Relaxed structures: P4/mbm RbAlF4(001) on Fm-3m NaF(100)

2 cells of RbAlF4(001) on 5 of NaF(100), with [1-10] along [01-3]; the film is strained by +0.2% and +0.2% in the plane and +0.0% along its normal. The learned potential PET-MAD placed the film on the substrate, for up to three pairs of terminations. DFT then relaxed up to 6 Å on each side of the interface, with the rest of the substrate held and the rest of the film rigid, and the same atoms of each slab alone.

The interface (12 Al, 88 F, 40 Na and 12 Rb atoms), relaxed in r2SCAN+rVV10:
152
Lattice="3.2144 6.4288 0 -6.4288 3.2144 0 0 0 50.4" pbc="T T F"
F -6.427 3.213 7.021
F -3.212 3.213 7.021
F 0.002 3.213 7.021
F -3.212 6.427 7.021
F 0.002 6.427 7.021
Na -1.607 1.605 7.057
Na -4.821 4.819 7.057
Na -1.607 4.819 7.057
Na 1.608 4.819 7.057
Na -1.607 8.033 7.057
F -1.6 1.611 9.337
Na -6.423 3.217 9.331
Na -3.209 3.217 9.331
Na 0.006 3.217 9.331
F -4.814 4.825 9.337
F -1.6 4.825 9.337
F 1.615 4.825 9.337
Na -3.209 6.432 9.331
Na 0.006 6.432 9.331
F -1.6 8.04 9.337
F 0 0 11.626
Na -1.607 1.607 11.626
F -3.214 3.214 11.626
F 0 3.214 11.626
Na -4.822 4.822 11.626
Na -1.607 4.822 11.626
Na 1.607 4.822 11.626
F -3.214 6.429 11.626
F 0 6.429 11.626
Na -1.607 8.036 11.626
Na 0 0 13.899
F -1.607 1.607 13.899
Na -3.214 3.214 13.899
Na 0 3.214 13.899
F -4.822 4.822 13.899
F -1.607 4.822 13.899
F 1.607 4.822 13.899
Na -3.214 6.429 13.899
Na 0 6.429 13.899
F -1.607 8.036 13.899
F 0 0 16.172
Na -1.607 1.607 16.172
F -3.214 3.214 16.172
F 0 3.214 16.172
Na -4.822 4.822 16.172
Na -1.607 4.822 16.172
Na 1.607 4.822 16.172
F -3.214 6.429 16.172
F 0 6.429 16.172
Na -1.607 8.036 16.172
F -1.606 4.822 18.446
F -1.604 1.606 18.467
Na -6.428 3.214 18.483
Na -3.215 3.213 18.462
Na 0.003 3.213 18.462
F -4.822 4.82 18.467
F 1.61 4.823 18.467
Na -3.215 6.43 18.462
Na 0.003 6.431 18.462
F -1.607 8.037 18.467
F -3.215 3.221 20.743
F -0.004 3.211 20.744
Na -1.605 4.821 20.713
F -3.205 6.432 20.742
F 0.006 6.422 20.743
Na -1.61 1.598 20.772
F -6.426 3.214 20.806
Na -4.828 4.827 20.772
Na 1.619 4.817 20.772
Na -1.6 8.045 20.772
Na -0.062 3.202 23.015
Na -3.224 3.28 23.014
F -1.604 4.821 22.964
Na -3.145 6.442 23.011
Na 0.016 6.363 23.013
F -1.657 1.596 23.073
F 1.621 4.769 23.072
F -4.829 4.874 23.073
F -1.551 8.047 23.072
Na -6.426 3.214 23.198
Rb -3.195 1.602 25.769
Rb -4.802 6.424 25.767
F -0.773 2.393 26.533
F -3.977 4.015 26.533
F 0.839 5.63 26.534
F -2.39 7.207 26.534
F -1.283 0.648 28.321
Al -0.772 2.401 28.299
F -5.084 2.547 28.292
F -2.537 2.889 28.304
Al -3.987 4.008 28.299
F -0.262 4.155 28.296
F -5.436 5.127 28.301
F -2.89 5.468 28.326
Al 0.833 5.618 28.299
F -0.617 6.736 28.303
Al -2.383 7.222 28.299
F -4.147 7.712 28.303
F -0.769 2.41 30.06
F -3.996 3.998 30.06
F 0.827 5.611 30.06
F -2.38 7.234 30.06
Rb -3.186 1.599 31.424
Rb -6.401 3.206 31.424
Rb -1.579 4.813 31.424
Rb -4.794 6.421 31.424
F -0.774 2.403 32.779
F -3.99 4.01 32.78
F 0.831 5.618 32.78
F -2.381 7.225 32.779
F -1.263 0.637 34.541
Al -0.775 2.403 34.542
F -5.108 2.563 34.542
F -2.541 2.891 34.541
Al -3.989 4.01 34.542
F -0.287 4.17 34.542
F -5.438 5.128 34.543
F -2.87 5.459 34.541
Al 0.833 5.617 34.542
F -0.616 6.735 34.543
Al -2.382 7.225 34.542
F -4.148 7.713 34.541
F -0.776 2.403 36.304
F -3.989 4.01 36.304
F 0.833 5.618 36.304
F -2.383 7.225 36.304
Rb -3.186 1.599 37.659
Rb -6.401 3.206 37.659
Rb -1.579 4.813 37.659
Rb -4.794 6.421 37.659
F -0.771 2.401 39.043
F -3.999 4.013 39.044
F 0.823 5.62 39.044
F -2.378 7.223 39.043
F -1.27 0.637 40.804
Al -0.781 2.402 40.804
F -5.11 2.558 40.808
F -2.536 2.91 40.79
Al -3.994 4.009 40.805
F -0.288 4.165 40.808
F -5.455 5.105 40.812
F -2.877 5.459 40.804
Al 0.828 5.616 40.805
F -0.634 6.712 40.812
Al -2.388 7.224 40.804
F -4.143 7.731 40.79
F -0.795 2.403 42.572
F -3.988 4.006 42.572
F 0.834 5.613 42.572
F -2.402 7.225 42.572
Rb -6.402 3.213 43.363
Rb -1.58 4.82 43.363

The strained slab of P4/mbm RbAlF4(001) alone (12 Al, 48 F and 12 Rb atoms), relaxed in r2SCAN+rVV10:
72
Lattice="3.2144 6.4288 0 -6.4288 3.2144 0 0 0 30.72" pbc="T T F"
Rb -3.18 1.597 6.542
Rb -4.787 6.419 6.542
F -0.772 2.41 7.346
F -3.991 4.006 7.346
F 0.83 5.613 7.346
F -2.379 7.231 7.346
F -1.283 0.649 9.115
Al -0.773 2.404 9.108
F -5.087 2.551 9.128
F -2.54 2.888 9.111
Al -3.988 4.01 9.108
F -0.266 4.159 9.128
F -5.436 5.133 9.111
F -2.889 5.47 9.114
Al 0.834 5.617 9.108
F -0.614 6.74 9.111
Al -2.38 7.225 9.108
F -4.147 7.71 9.111
F -0.774 2.398 10.871
F -3.985 4.014 10.871
F 0.837 5.621 10.871
F -2.381 7.22 10.871
Rb -3.182 1.599 12.24
Rb -6.396 3.206 12.239
Rb -1.575 4.813 12.239
Rb -4.789 6.421 12.24
F -0.77 2.403 13.595
F -3.986 4.01 13.595
F 0.836 5.617 13.595
F -2.377 7.225 13.595
F -1.259 0.637 15.356
Al -0.77 2.403 15.357
F -5.104 2.563 15.357
F -2.536 2.891 15.356
Al -3.985 4.01 15.357
F -0.283 4.17 15.357
F -5.434 5.127 15.358
F -2.866 5.458 15.356
Al 0.837 5.617 15.357
F -0.612 6.735 15.358
Al -2.377 7.225 15.357
F -4.144 7.713 15.356
F -0.771 2.403 17.12
F -3.985 4.01 17.119
F 0.837 5.617 17.119
F -2.378 7.224 17.12
Rb -3.182 1.599 18.475
Rb -6.396 3.206 18.474
Rb -1.575 4.813 18.474
Rb -4.789 6.421 18.475
F -0.767 2.401 19.858
F -3.995 4.013 19.859
F 0.827 5.62 19.859
F -2.374 7.222 19.858
F -1.265 0.637 21.62
Al -0.776 2.402 21.619
F -5.105 2.558 21.623
F -2.532 2.909 21.605
Al -3.989 4.009 21.62
F -0.284 4.165 21.623
F -5.451 5.104 21.628
F -2.872 5.458 21.62
Al 0.832 5.616 21.62
F -0.629 6.712 21.628
Al -2.384 7.223 21.619
F -4.139 7.731 21.605
F -0.79 2.403 23.387
F -3.984 4.006 23.388
F 0.838 5.613 23.388
F -2.397 7.224 23.387
Rb -6.397 3.213 24.178
Rb -1.576 4.82 24.178
